Relaxed structures from a DFT study of these cases:
- an O dangling bond (backed by two Al) with added H near the interface of amorphous Al2O3 on monolayer WSe2
- an O dangling bond (backed by two Al) near the interface of amorphous Al2O3 on monolayer WSe2

They can include metastable forms and reference structures, such as a clean host or a free molecule. Learned potentials proposed many of the starting structures, and made any amorphous part.

A periodic cell (Al64H9O100Se32W16, charge -1), relaxed in r2SCAN+rVV10:
221
Lattice="13.1978 0 0 0 11.4296 0 0 0 19.3007" pbc="T T T"
Se 10.479 0.777 1.343
Se 3.837 0.792 1.489
Se 7.169 0.765 1.531
Se 2.175 3.634 1.528
Se 5.501 3.623 1.514
Se 0.535 6.506 1.524
Se 3.834 6.465 1.5
Se 7.151 6.474 1.478
Se 5.475 9.345 1.479
Se 2.186 9.35 1.502
Se 8.782 9.413 1.54
Se 12.096 9.395 1.543
Se 0.548 0.751 1.585
Se 8.821 3.647 1.561
Se 12.036 3.681 1.63
Se 10.448 6.559 1.581
W 7.088 8.363 3.149
W 10.416 2.515 3.201
W 0.55 2.694 3.215
W 3.841 2.682 3.187
W 7.146 2.687 3.187
W 2.184 5.541 3.188
W 5.508 5.537 3.17
W 8.792 5.599 3.201
W 12.099 5.629 3.237
W 0.568 8.396 3.192
W 3.837 8.381 3.151
W 10.441 8.444 3.203
W 2.25 11.237 3.193
W 5.447 11.235 3.163
W 11.979 11.327 3.2
W 8.956 11.38 3.176
Se 0.557 0.767 4.837
Se 7.144 0.756 4.822
Se 3.849 6.482 4.832
Se 2.222 9.325 4.847
Se 5.468 9.335 4.814
Se 8.738 9.393 4.794
Se 3.864 0.789 4.874
Se 2.197 3.642 4.868
Se 5.5 3.635 4.85
Se 8.801 3.649 4.852
Se 12.055 3.647 4.854
Se 0.568 6.511 4.891
Se 7.128 6.504 4.859
Se 10.424 6.559 4.881
Se 12.103 9.384 4.857
Se 10.463 0.775 5.018
H 1.524 7.987 7.06
H 1.722 11.18 7.122
Al 10.572 0.441 7.432
H 9.588 6.199 7.359
H 7.488 8.672 7.463
O 6.988 9.463 7.723
O 12.3 0.582 7.79
O 9.764 10.271 7.752
O 1.406 2.193 7.937
O 9.512 5.434 7.938
O 1.519 10.59 7.86
O 1.415 7.685 7.976
O 6.933 6.144 8.133
O 4.308 7.54 8.112
O 9.183 1.133 8.179
O 7.093 3.416 8.277
O 12.214 9.012 8.311
Al 8.091 10.924 8.338
O 6.721 0.592 8.371
O 4.321 1.955 8.392
O 11.735 3.3 8.415
O 12.09 6.06 8.351
Al 12.972 2.161 8.479
O 4.436 4.771 8.514
Al 5.401 8.964 8.48
O 4.312 10.342 8.615
Al 5.404 3.325 8.658
Al 12.94 7.446 8.684
Al 13.04 10.591 8.681
Al 10.985 4.797 8.82
Al 7.99 4.954 8.785
Al 5.432 6.327 8.871
Al 5.129 0.459 8.987
Al 8.237 2.29 9.023
Al 2.807 7.358 9.019
Al 2.65 2.015 9.061
Al 10.671 9.537 9.065
Al 2.528 10.306 9.368
O 9.31 3.67 9.534
O 2.36 5.875 9.833
O 6.034 8.072 9.833
O 9.9 8.282 9.937
O 11.57 10.869 9.879
O 2.769 0.504 10.039
O 0.847 10.085 10.081
O 8.303 10.461 10.064
Al 3.658 4.646 10.172
O 2.991 8.684 10.211
O 0.034 1.74 10.272
O 2.525 3.218 10.404
O 5.33 3.404 10.504
O 0.179 7.438 10.453
O 7.804 1.743 10.632
O 7.628 5.059 10.642
O 10.666 5.505 10.647
O 4.971 5.953 10.636
O 5.161 0.644 10.737
H 10.177 1.996 11.128
Al 1.053 5.987 11.086
Al 8.608 8.991 11.129
Al 12.11 0.63 11.151
Al 9.239 4.447 11.211
O 0.1 4.461 11.248
Al 10.75 7.257 11.298
Al 8.519 0.227 11.408
Al 0.052 9.182 11.391
O 10.262 1.078 11.483
Al 6.218 1.827 11.543
Al 0.996 2.844 11.451
Al 5.81 7.666 11.493
Al 6.07 4.75 11.571
Al 3.584 0.601 11.675
O 11.597 8.752 11.862
O 9.126 7.479 11.998
Al 3.058 8.675 11.996
O 10.472 3.428 12.094
Al 11.752 4.698 12.149
O 6.959 8.945 12.094
O 9.312 10.2 12.291
O 12.689 10.79 12.325
O 3.676 10.353 12.434
O 2.061 6.178 12.46
O 7.097 0.458 12.556
O 1.916 0.963 12.576
O 6.654 3.297 12.636
O 6.482 6.349 12.639
O 4.441 7.795 12.643
O 1.386 8.844 12.567
O 12.525 1.772 12.691
O 11.671 6.409 12.684
O 4.337 1.884 12.806
O 1.818 3.432 13.046
O 4.547 4.76 13.011
O 8.795 5.086 13.092
Al 10.919 9.963 13.091
Al 8.146 6.723 13.152
Al 10.686 1.922 13.307
Al 0.377 0.49 13.522
O 8.809 2.19 13.713
Al 2.665 5.091 13.697
O 12.212 4.202 13.805
Al 5.028 6.442 13.797
Al 7.142 9.519 13.768
Al 2.783 1.946 13.898
Al 5.256 3.197 13.899
Al 8.042 3.767 13.949
O 10.791 0.1 14.02
Al 7.62 0.963 14.153
Al 3.934 10.366 14.177
Al 11.804 7.071 14.291
Al 1.201 8.946 14.301
Al 0.506 3.532 14.363
O 7.896 7.967 14.388
O 10.956 8.682 14.429
O 5.545 9.883 14.707
O 0.526 10.526 14.742
O 7.942 10.764 14.734
O 3.581 6.189 14.819
O 3.367 0.453 14.903
O 6.214 1.776 14.905
O 0.98 1.851 14.858
O 3.711 3.196 14.936
O 6.581 4.295 14.853
O 2.888 9.088 14.888
O 11.001 2.307 15.049
O 1.432 4.891 15.009
O 0.208 7.639 14.951
Al 11.244 4.053 15.337
O 5.855 6.937 15.449
O 11.093 5.92 15.457
Al 10.662 0.626 15.744
O 9.348 4.145 15.785
Al 7.564 7.586 16.124
O 8.88 1.169 16.236
O 12.83 3.616 16.222
Al 10.57 8.926 16.175
Al 4.407 6.424 16.337
O 12.279 0.517 16.528
Al 5.739 10.085 16.513
Al 8.227 10.858 16.503
Al 6.618 4.664 16.566
Al 9.633 5.894 16.632
O 9.419 7.675 16.572
O 9.935 10.48 16.553
Al 0.221 10.567 16.572
Al 3.232 0.517 16.682
Al 6.111 1.725 16.677
Al 0.342 1.868 16.68
Al 3.649 3.453 16.699
Al 0.928 4.794 16.696
Al 3.028 8.952 16.711
Al 0.204 7.793 16.791
O 7.193 9.177 16.829
Al 8.953 2.776 16.916
O 7.764 5.941 16.868
O 12.162 9.051 16.914
O 4.847 4.783 16.982
O 1.349 9.16 17.04
O 4.057 10.38 17.024
O 6.603 0.105 17.069
O 1.531 0.484 17.091
O 4.371 1.857 17.147
O 7.165 3.072 17.234
O 2.024 3.524 17.274
O 0.545 6.272 17.444
O 3.828 7.624 17.364
O 10.268 2.719 18.044
O 10.414 5.265 18.047
H 11.818 2.279 18.313
H 10.428 3.663 18.31
O 12.822 2.158 18.378
H 10.667 5.847 18.772
H 13.149 2.829 18.998

A periodic cell (Al64H9O100Se32W16, charge +1), relaxed in r2SCAN+rVV10:
221
Lattice="13.1978 0 0 0 11.4296 0 0 0 19.3007" pbc="T T T"
Se 0.572 0.75 1.628
Se 3.861 0.765 1.584
Se 7.174 0.776 1.597
Se 10.468 0.781 1.631
Se 2.203 3.614 1.595
Se 5.516 3.611 1.598
Se 8.808 3.635 1.638
Se 0.541 6.473 1.605
Se 3.86 6.456 1.563
Se 7.172 6.467 1.585
Se 10.457 6.503 1.648
Se 2.203 9.331 1.575
Se 5.514 9.34 1.562
Se 8.821 9.347 1.59
Se 12.104 9.349 1.603
Se 12.09 3.658 1.674
W 3.866 8.363 3.219
W 7.156 8.382 3.235
W 5.513 11.241 3.246
W 0.571 2.673 3.287
W 3.857 2.667 3.262
W 7.16 2.671 3.282
W 10.45 2.682 3.308
W 2.214 5.522 3.251
W 5.51 5.525 3.251
W 8.804 5.538 3.293
W 12.107 5.55 3.311
W 0.559 8.381 3.256
W 10.46 8.405 3.282
W 2.229 11.231 3.258
W 8.806 11.242 3.273
W 12.121 11.241 3.286
Se 0.591 0.761 4.926
Se 3.872 0.76 4.927
Se 7.15 0.757 4.934
Se 10.457 0.761 4.95
Se 2.222 3.631 4.941
Se 5.5 3.627 4.934
Se 0.58 6.48 4.936
Se 3.862 6.474 4.907
Se 7.14 6.496 4.927
Se 2.237 9.306 4.896
Se 5.494 9.324 4.891
Se 8.782 9.327 4.916
Se 12.123 9.34 4.943
Se 8.793 3.631 4.969
Se 12.119 3.63 4.97
Se 10.451 6.509 4.96
H 1.463 8.12 7.111
H 1.743 11.144 7.107
H 9.562 6.239 7.436
O 12.364 0.617 7.673
H 7.483 8.52 7.734
O 9.723 10.301 7.743
O 6.997 9.361 7.793
O 1.497 10.53 7.811
O 1.419 2.229 7.887
Al 10.638 0.439 8.002
O 9.484 5.44 7.964
O 1.36 7.684 7.97
O 4.258 7.509 8.088
O 9.112 1.159 8.24
O 6.914 6.153 8.192
O 6.626 0.461 8.298
O 7.1 3.411 8.337
O 12.072 6.028 8.344
O 12.162 9.002 8.329
O 4.3 1.934 8.385
Al 12.991 2.195 8.434
O 11.673 3.256 8.354
Al 8.049 10.904 8.358
O 4.425 4.74 8.492
Al 5.344 8.941 8.467
O 4.222 10.292 8.573
Al 13.021 10.595 8.587
Al 5.397 3.295 8.676
Al 12.9 7.425 8.703
Al 10.958 4.769 8.832
Al 7.974 4.97 8.842
Al 5.056 0.399 8.941
Al 5.384 6.315 8.89
Al 2.624 2.009 9.049
Al 2.762 7.344 9.001
Al 10.59 9.474 9.024
Al 8.275 2.352 9.135
Al 2.462 10.271 9.364
O 9.342 3.71 9.575
O 11.37 11.055 9.635
O 2.31 5.856 9.798
O 5.93 8.039 9.832
O 9.799 8.236 9.88
O 2.701 0.48 10
O 0.736 10.107 10.033
Al 3.608 4.616 10.131
O 8.382 10.505 10.101
O 13.173 1.757 10.218
O 2.895 8.658 10.212
O 2.479 3.198 10.39
O 5.278 3.373 10.509
O 0.125 7.443 10.467
O 4.908 5.906 10.637
O 5.088 0.531 10.697
O 7.701 1.736 10.657
O 7.63 5.01 10.719
O 10.675 5.531 10.668
Al 11.964 0.73 11.108
Al 1.044 6.004 11.085
Al 8.559 8.992 11.116
O 0.098 4.486 11.265
Al 9.277 4.457 11.253
Al 10.718 7.287 11.28
Al 8.567 0.297 11.445
Al 13.192 9.221 11.381
Al 6.054 1.74 11.512
Al 0.939 2.818 11.466
Al 5.785 7.723 11.512
Al 3.509 0.554 11.643
O 10.25 0.982 11.644
Al 6.02 4.768 11.569
O 11.473 8.884 11.726
O 9.101 7.487 11.975
Al 2.981 8.595 12.008
O 6.929 8.981 12.028
O 10.475 3.527 12.201
Al 11.769 4.773 12.179
O 12.637 10.866 12.247
O 2.109 6.255 12.428
O 3.59 10.321 12.4
O 1.898 1.021 12.535
O 9.105 10.132 12.485
O 7.089 0.454 12.604
O 12.584 1.881 12.648
O 6.588 3.206 12.572
O 6.489 6.397 12.622
O 1.304 8.864 12.563
O 11.693 6.515 12.67
O 4.424 7.804 12.651
O 4.368 1.849 12.76
H 7.531 2.922 12.793
O 1.869 3.491 13.029
O 4.646 4.752 13.043
Al 10.859 10.05 13.073
Al 10.682 1.959 13.185
Al 8.132 6.802 13.178
O 8.826 5.196 13.262
Al 0.353 0.532 13.465
Al 7.389 9.725 13.605
O 8.647 2.378 13.738
Al 2.689 5.143 13.678
O 12.3 4.337 13.829
Al 5.072 6.485 13.798
Al 2.809 1.968 13.865
O 10.815 0.15 14.048
Al 5.299 3.217 13.97
Al 3.978 10.374 14.12
Al 7.545 1.059 14.192
Al 0.569 3.583 14.331
Al 11.819 7.126 14.295
Al 1.198 9.007 14.3
Al 8.409 3.998 14.429
O 7.918 8.094 14.366
O 10.995 8.751 14.396
O 5.617 9.985 14.625
O 0.52 10.592 14.707
O 1.012 1.913 14.844
O 3.622 6.217 14.795
O 7.975 10.919 14.812
O 3.378 0.469 14.853
O 10.964 2.408 14.943
O 3.73 3.21 14.936
O 6.704 4.297 14.893
O 2.903 9.115 14.852
O 6.153 1.827 14.972
O 1.478 4.94 15.021
O 0.224 7.683 14.963
Al 11.328 4.11 15.332
O 11.092 5.967 15.462
O 5.905 6.929 15.477
Al 10.686 0.733 15.735
O 9.407 4.177 15.936
Al 7.611 7.689 16.099
Al 10.61 9.037 16.14
O 12.843 3.656 16.249
Al 4.413 6.456 16.327
O 8.962 1.286 16.371
Al 5.808 10.188 16.407
O 12.307 0.624 16.518
Al 0.24 10.645 16.541
Al 3.265 0.537 16.628
Al 6.633 4.767 16.594
O 9.467 7.786 16.562
O 9.979 10.573 16.569
Al 8.275 10.958 16.563
Al 6.11 1.803 16.75
Al 0.4 1.929 16.665
Al 3.645 3.488 16.696
Al 0.934 4.859 16.692
Al 9.72 6.033 16.713
Al 3.063 8.994 16.67
Al 0.224 7.867 16.788
O 7.224 9.26 16.835
O 7.846 6.014 16.878
O 12.196 9.144 16.901
O 4.857 4.816 16.978
O 1.381 9.225 17.01
O 4.115 10.41 16.968
O 6.639 0.191 17.109
O 1.567 0.532 17.067
Al 8.97 2.837 17.135
O 4.359 1.897 17.172
O 7.172 3.161 17.318
O 2.028 3.596 17.294
O 3.757 7.616 17.35
O 0.414 6.308 17.452
O 10.579 5.464 18.122
O 10.302 2.873 18.237
H 11.479 5.8 18.231
O 12.933 2.21 18.411
H 11.944 2.381 18.401
H 10.504 3.828 18.419
H 0.146 2.877 18.979

A periodic cell (Al64H9O100Se32W16, charge +1), relaxed in r2SCAN+rVV10:
221
Lattice="13.1978 0 0 0 11.4296 0 0 0 19.3007" pbc="T T T"
Se 4.114 0.902 1.541
Se 7.428 0.909 1.543
Se 4.12 6.587 1.52
Se 7.432 6.595 1.531
Se 2.461 9.473 1.527
Se 5.768 9.472 1.507
Se 9.079 9.476 1.534
Se 0.831 0.892 1.587
Se 10.724 0.908 1.586
Se 2.463 3.748 1.557
Se 5.772 3.745 1.553
Se 9.067 3.764 1.587
Se 12.357 3.794 1.634
Se 0.812 6.612 1.57
Se 10.725 6.628 1.586
Se 12.367 9.486 1.558
W 4.117 2.802 3.221
W 7.418 2.801 3.232
W 2.483 5.653 3.214
W 5.773 5.658 3.205
W 9.068 5.668 3.237
W 0.824 8.528 3.214
W 4.121 8.502 3.169
W 7.413 8.511 3.178
W 10.719 8.531 3.228
W 2.485 11.368 3.218
W 5.769 11.375 3.194
W 9.059 11.371 3.218
W 12.375 11.377 3.244
W 0.833 2.807 3.252
W 10.706 2.81 3.261
W 12.365 5.686 3.267
Se 5.753 9.457 4.833
Se 0.841 0.892 4.895
Se 4.134 0.891 4.882
Se 7.405 0.885 4.885
Se 10.698 0.888 4.904
Se 2.484 3.76 4.907
Se 5.763 3.761 4.889
Se 9.05 3.762 4.917
Se 12.372 3.762 4.926
Se 0.846 6.624 4.883
Se 4.132 6.614 4.863
Se 7.405 6.63 4.875
Se 10.706 6.64 4.914
Se 2.501 9.449 4.859
Se 9.037 9.456 4.859
Se 12.375 9.473 4.897
H 1.414 7.493 7.04
H 1.79 11.081 7.089
H 9.551 6.212 7.408
O 12.38 0.58 7.682
H 7.471 8.601 7.66
O 6.967 9.422 7.794
O 9.712 10.313 7.762
O 1.532 10.512 7.824
O 1.419 2.245 7.927
O 9.46 5.413 7.934
O 1.332 7.592 8.004
Al 10.653 0.444 8.061
O 6.87 6.11 8.124
O 4.237 7.509 8.133
O 9.123 1.156 8.304
O 12.143 8.955 8.321
O 6.66 0.551 8.415
O 4.291 1.925 8.443
Al 12.987 2.169 8.449
O 11.63 3.186 8.352
O 7.065 3.385 8.37
O 12.047 5.966 8.353
Al 8.046 10.931 8.386
Al 5.345 8.931 8.51
O 4.393 4.731 8.559
Al 13.038 10.537 8.554
Al 5.371 3.291 8.737
Al 12.864 7.37 8.723
O 4.264 10.307 8.651
Al 10.911 4.712 8.828
Al 7.943 4.955 8.816
Al 5.377 6.297 8.894
Al 5.078 0.421 9.046
Al 2.74 7.318 9.05
Al 10.579 9.447 9.014
Al 2.616 2.004 9.095
Al 8.224 2.32 9.186
Al 2.471 10.271 9.387
O 9.3 3.707 9.567
O 11.369 11.016 9.64
O 5.98 8.004 9.832
O 2.314 5.847 9.897
O 9.774 8.232 9.89
O 2.714 0.47 10.047
O 0.728 10.071 10.02
O 8.313 10.483 10.121
O 13.157 1.74 10.238
Al 3.609 4.607 10.224
O 2.884 8.654 10.233
O 2.466 3.185 10.444
O 0.079 7.421 10.484
O 5.264 3.383 10.571
O 7.585 5.042 10.679
O 10.633 5.517 10.667
O 4.924 5.929 10.67
O 5.118 0.596 10.796
O 7.755 1.775 10.793
Al 11.962 0.67 11.098
Al 0.993 5.986 11.127
Al 8.477 8.949 11.106
Al 9.214 4.466 11.25
O 0.044 4.463 11.268
Al 10.674 7.27 11.29
Al 13.166 9.209 11.387
Al 8.545 0.223 11.491
Al 0.908 2.815 11.482
Al 5.705 7.613 11.5
Al 6.027 4.735 11.619
Al 3.516 0.57 11.695
O 10.249 0.909 11.656
Al 6.096 1.802 11.664
O 11.448 8.857 11.767
O 9.046 7.461 11.972
Al 2.953 8.621 12.028
O 6.848 8.899 12.041
O 10.427 3.473 12.157
Al 11.702 4.745 12.163
O 12.66 10.843 12.226
O 3.573 10.319 12.433
O 1.977 6.237 12.512
O 9.044 10.072 12.475
O 1.884 0.987 12.575
O 1.274 8.851 12.573
O 7.093 0.449 12.691
O 12.564 1.841 12.671
H 8.35 2.313 12.681
O 6.587 3.321 12.714
O 6.406 6.333 12.683
O 11.615 6.48 12.687
O 4.355 7.769 12.664
O 4.324 1.868 12.829
O 1.78 3.457 13.06
O 4.458 4.766 13.054
O 8.737 5.138 13.148
Al 10.766 9.973 13.091
Al 10.739 1.914 13.155
Al 8.065 6.763 13.157
Al 0.339 0.477 13.47
O 8.672 2.271 13.609
Al 7.25 9.616 13.628
Al 2.6 5.115 13.717
O 12.193 4.282 13.82
Al 4.961 6.452 13.841
Al 2.738 1.953 13.913
O 10.772 0.07 14.042
Al 5.194 3.23 13.954
Al 8.012 3.937 14.158
Al 3.887 10.345 14.166
Al 7.564 0.957 14.34
Al 0.464 3.54 14.348
Al 11.707 7.083 14.315
Al 1.119 8.944 14.311
O 7.821 8.001 14.386
O 10.868 8.7 14.432
O 5.515 9.922 14.669
O 0.453 10.537 14.717
O 7.897 10.736 14.82
O 3.309 0.441 14.897
O 0.941 1.874 14.869
O 10.875 2.335 14.928
O 6.463 4.36 14.93
O 3.511 6.2 14.853
O 2.814 9.08 14.889
O 6.142 1.824 14.975
O 3.644 3.187 14.978
O 0.112 7.644 14.979
O 1.372 4.893 15.052
Al 11.162 4.058 15.281
O 10.948 5.909 15.45
O 5.77 6.959 15.537
Al 10.608 0.675 15.702
O 9.16 4.107 15.709
O 8.715 1.24 16.051
Al 7.476 7.631 16.122
O 12.7 3.611 16.238
Al 10.484 9.012 16.177
Al 4.295 6.434 16.384
O 12.215 0.575 16.501
Al 5.683 10.115 16.453
Al 0.144 10.601 16.545
Al 6.5 4.722 16.645
O 9.35 7.743 16.59
O 9.868 10.581 16.629
Al 8.141 10.841 16.563
Al 3.158 0.496 16.667
Al 5.987 1.751 16.738
Al 0.311 1.898 16.678
Al 3.521 3.456 16.731
Al 0.788 4.802 16.704
Al 9.561 5.968 16.669
Al 2.944 8.952 16.71
Al 0.1 7.822 16.808
Al 8.792 2.782 16.893
O 7.716 5.966 16.905
O 12.077 9.108 16.915
O 7.114 9.202 16.883
O 1.262 9.173 17.037
O 4.001 10.365 17.015
O 6.532 0.135 17.105
O 1.461 0.48 17.092
O 4.722 4.792 17.051
O 4.25 1.858 17.196
O 7.045 3.104 17.299
O 1.874 3.506 17.297
O 3.631 7.585 17.416
O 0.27 6.255 17.463
O 10.106 2.661 18.009
O 10.37 5.272 18.055
H 11.267 5.6 18.201
H 11.76 2.185 18.308
H 10.313 3.594 18.273
O 12.753 2.118 18.401
H 13.027 2.855 18.969

A periodic cell (Al64H9O100Se32W16, charge +1), relaxed in r2SCAN+rVV10:
221
Lattice="13.1978 0 0 0 11.4296 0 0 0 19.3007" pbc="T T T"
Se 4.032 0.915 1.544
Se 7.35 0.922 1.549
Se 4.037 6.597 1.524
Se 7.351 6.607 1.54
Se 2.377 9.483 1.532
Se 5.688 9.484 1.512
Se 8.999 9.488 1.546
Se 0.749 0.903 1.594
Se 10.643 0.921 1.594
Se 2.378 3.759 1.562
Se 5.69 3.756 1.558
Se 8.985 3.779 1.597
Se 12.273 3.802 1.635
Se 0.725 6.621 1.576
Se 10.64 6.644 1.602
Se 12.282 9.497 1.566
W 4.034 2.814 3.226
W 7.335 2.814 3.239
W 2.399 5.664 3.219
W 5.689 5.67 3.21
W 8.984 5.681 3.25
W 0.739 8.538 3.22
W 4.039 8.512 3.173
W 7.33 8.524 3.186
W 10.637 8.545 3.242
W 2.405 11.38 3.221
W 5.688 11.387 3.197
W 8.979 11.385 3.227
W 0.75 2.819 3.258
W 10.625 2.821 3.269
W 12.281 5.694 3.275
W 12.294 11.387 3.252
Se 5.668 9.471 4.837
Se 0.763 0.904 4.9
Se 4.052 0.903 4.886
Se 7.323 0.898 4.89
Se 10.622 0.898 4.914
Se 2.402 3.773 4.912
Se 5.679 3.773 4.894
Se 8.967 3.772 4.925
Se 12.29 3.772 4.935
Se 0.763 6.633 4.89
Se 4.047 6.626 4.868
Se 7.319 6.643 4.883
Se 10.624 6.651 4.925
Se 2.42 9.458 4.859
Se 8.952 9.47 4.869
Se 12.297 9.485 4.908
H 1.442 7.518 7.029
H 1.791 11.008 7.056
H 9.569 6.207 7.407
O 12.385 0.576 7.702
H 7.445 8.566 7.655
O 6.954 9.401 7.751
O 9.728 10.283 7.782
O 1.528 10.501 7.832
O 1.415 2.278 7.924
O 9.465 5.412 7.938
Al 10.656 0.417 8.05
O 1.349 7.588 7.994
O 6.884 6.169 8.141
O 9.127 1.147 8.227
O 4.247 7.536 8.152
O 6.656 0.555 8.31
O 7.051 3.432 8.291
Al 8.03 10.902 8.334
O 4.288 1.956 8.399
O 11.628 3.18 8.407
O 12.048 5.964 8.372
O 12.158 8.949 8.356
Al 12.992 2.171 8.457
O 4.396 4.772 8.539
Al 5.348 8.958 8.519
O 4.262 10.334 8.632
Al 13.043 10.534 8.569
Al 5.362 3.328 8.684
Al 12.889 7.358 8.721
Al 10.909 4.714 8.842
Al 7.937 4.98 8.805
Al 5.383 6.328 8.901
Al 5.087 0.451 8.984
Al 2.622 2.024 9.078
Al 8.191 2.319 9.053
Al 2.746 7.334 9.061
Al 10.591 9.433 9.051
Al 2.482 10.294 9.383
O 9.277 3.68 9.558
O 11.372 11.021 9.67
O 2.333 5.852 9.896
O 5.987 8.069 9.867
O 9.764 8.224 9.916
O 2.699 0.496 10.034
O 0.737 10.102 10.043
O 8.214 10.459 10.067
O 0.002 1.741 10.248
Al 3.63 4.625 10.213
O 2.9 8.684 10.232
O 2.494 3.197 10.442
O 5.278 3.41 10.528
O 0.159 7.412 10.465
O 7.721 1.751 10.633
O 5.095 0.652 10.731
O 7.58 5.062 10.656
O 10.614 5.496 10.666
O 4.933 5.954 10.665
Al 12.048 0.67 11.122
Al 1.019 5.965 11.135
Al 8.516 8.989 11.141
H 10.112 2.025 11.155
Al 9.185 4.459 11.247
O 0.059 4.442 11.273
Al 10.667 7.242 11.303
Al 8.439 0.23 11.404
Al 0.007 9.153 11.364
O 10.199 1.088 11.463
Al 0.961 2.814 11.486
Al 5.752 7.66 11.526
Al 6.136 1.836 11.556
Al 6.025 4.76 11.601
Al 3.521 0.606 11.674
O 11.513 8.779 11.738
O 9.069 7.492 12.032
Al 2.997 8.665 12.023
O 10.418 3.427 12.114
O 6.893 8.948 12.123
Al 11.709 4.697 12.166
O 9.254 10.211 12.271
O 12.598 10.795 12.26
O 3.601 10.358 12.44
O 1.998 6.206 12.521
O 7.02 0.468 12.551
O 1.839 1.001 12.556
O 1.313 8.858 12.564
O 12.465 1.778 12.664
O 6.598 3.301 12.655
O 6.434 6.348 12.672
O 11.636 6.427 12.678
O 4.385 7.793 12.673
O 4.28 1.887 12.814
O 4.493 4.765 13.037
Al 10.863 9.969 13.049
O 1.769 3.449 13.083
O 8.745 5.085 13.111
Al 8.097 6.726 13.188
Al 10.629 1.921 13.317
Al 0.299 0.489 13.502
O 8.75 2.183 13.74
Al 2.613 5.104 13.741
O 12.159 4.209 13.828
Al 4.982 6.44 13.835
Al 7.069 9.51 13.802
Al 2.724 1.957 13.905
Al 5.193 3.205 13.924
Al 7.972 3.759 13.947
O 10.745 0.101 14.001
Al 7.534 0.967 14.142
Al 3.869 10.372 14.183
Al 11.767 7.053 14.297
Al 1.138 8.941 14.3
Al 0.458 3.549 14.392
O 7.836 7.971 14.418
O 10.927 8.677 14.38
O 5.476 9.882 14.727
O 0.447 10.521 14.718
O 7.869 10.78 14.738
O 3.291 0.459 14.901
O 0.889 1.847 14.858
O 6.146 1.783 14.918
O 6.539 4.302 14.876
O 3.541 6.187 14.862
O 2.82 9.092 14.89
O 3.648 3.202 14.964
O 0.166 7.625 14.961
O 10.957 2.297 15.061
O 1.371 4.909 15.052
Al 11.187 4.049 15.357
O 11.058 5.922 15.48
O 5.82 6.924 15.5
Al 10.584 0.604 15.73
O 9.324 4.146 15.846
Al 10.512 8.918 16.128
Al 7.523 7.581 16.16
O 8.849 1.163 16.293
O 12.779 3.603 16.26
Al 4.364 6.421 16.381
O 12.186 0.477 16.53
Al 5.675 10.09 16.531
O 9.866 10.457 16.519
Al 8.164 10.859 16.508
Al 6.585 4.671 16.59
O 9.375 7.671 16.56
Al 0.146 10.544 16.556
Al 3.156 0.524 16.679
Al 6.045 1.73 16.69
Al 0.211 1.824 16.654
Al 3.602 3.475 16.731
Al 0.868 4.805 16.737
Al 9.613 5.898 16.68
Al 2.963 8.95 16.71
Al 0.128 7.785 16.793
O 7.135 9.182 16.848
O 7.742 5.934 16.936
O 12.094 9.049 16.894
Al 8.904 2.773 16.953
O 4.82 4.785 17.02
O 1.281 9.147 17.047
O 3.985 10.385 17.032
O 6.542 0.111 17.085
O 1.447 0.486 17.083
O 4.301 1.858 17.165
O 7.113 3.066 17.256
O 2.015 3.633 17.368
O 3.744 7.621 17.39
O 0.327 6.249 17.489
O 10.181 2.766 18.139
O 10.463 5.359 18.118
H 11.358 5.706 18.225
H 11.719 2.282 18.328
H 10.372 3.719 18.35
O 12.722 2.113 18.388
H 13.088 2.828 18.93
